Relaxed structures from a DFT study of the gas-phase reaction HfCpCl3 + cyclo[NHSiH2NHSiH2] → Hf(NHSiH2NHSiH2(cyclo[CHCHCHCHCH]))Cl3; second reactant: a molecular model of a silazane ring of two Si, surface modeled: silicon nitride

They can include metastable forms and fragments. Learned potentials proposed many of the starting structures.

A free molecule (5 C, 3 Cl, 11 H, 1 Hf, 2 N and 2 Si atoms, singlet), relaxed in ωB97X-D3(BJ):
24
pbc="F F F"
Hf -1.115 -2.053 2.157
Cl -2.313 -3.058 3.916
Cl -1.473 -3.586 0.391
Cl 1.052 -1.887 3.112
N -2.244 -0.357 2.066
H -3.066 -0.114 2.597
Si -1.487 0.609 0.886
H -2.283 0.856 -0.34
H -0.919 1.883 1.387
N -0.188 -0.549 0.527
H 0.699 -0.243 0.925
Si 0.097 -1.092 -1.126
H 0.918 -2.322 -1.116
H -1.216 -1.301 -1.769
C 1.068 0.267 -2.026
H 1.257 -0.105 -3.046
C 0.269 1.52 -1.904
H -0.663 1.709 -2.439
C 0.866 2.333 -0.992
H 0.492 3.302 -0.654
C 2.104 1.709 -0.533
H 2.788 2.142 0.2
C 2.264 0.519 -1.17
H 3.093 -0.182 -1.05

The reactants' complex (5 C, 3 Cl, 11 H, 1 Hf, 2 N and 2 Si atoms, singlet), relaxed in ωB97X-D3(BJ):
24
pbc="F F F"
Hf 0.221 -0.266 1.466
C -0.83 -2.472 1.145
H -0.464 -3.273 1.786
C -1.875 -1.563 1.462
H -2.447 -1.547 2.389
C -1.998 -0.645 0.392
H -2.69 0.194 0.348
C -1.023 -0.979 -0.584
H -0.868 -0.469 -1.535
C -0.307 -2.115 -0.121
H 0.525 -2.6 -0.628
Cl 0.416 -0.861 3.762
Cl -0.785 1.863 2.108
Cl 2.523 -0.989 1.091
N 0.75 1.723 -2.427
H 0.56 1.848 -3.405
Si -0.03 2.331 -1.005
H -1.47 2.018 -0.934
H 0.208 3.753 -0.674
N 1.054 1.249 -0.082
H 1.679 1.749 0.546
Si 1.859 0.696 -1.581
H 1.709 -0.735 -1.908
H 3.284 1.089 -1.614
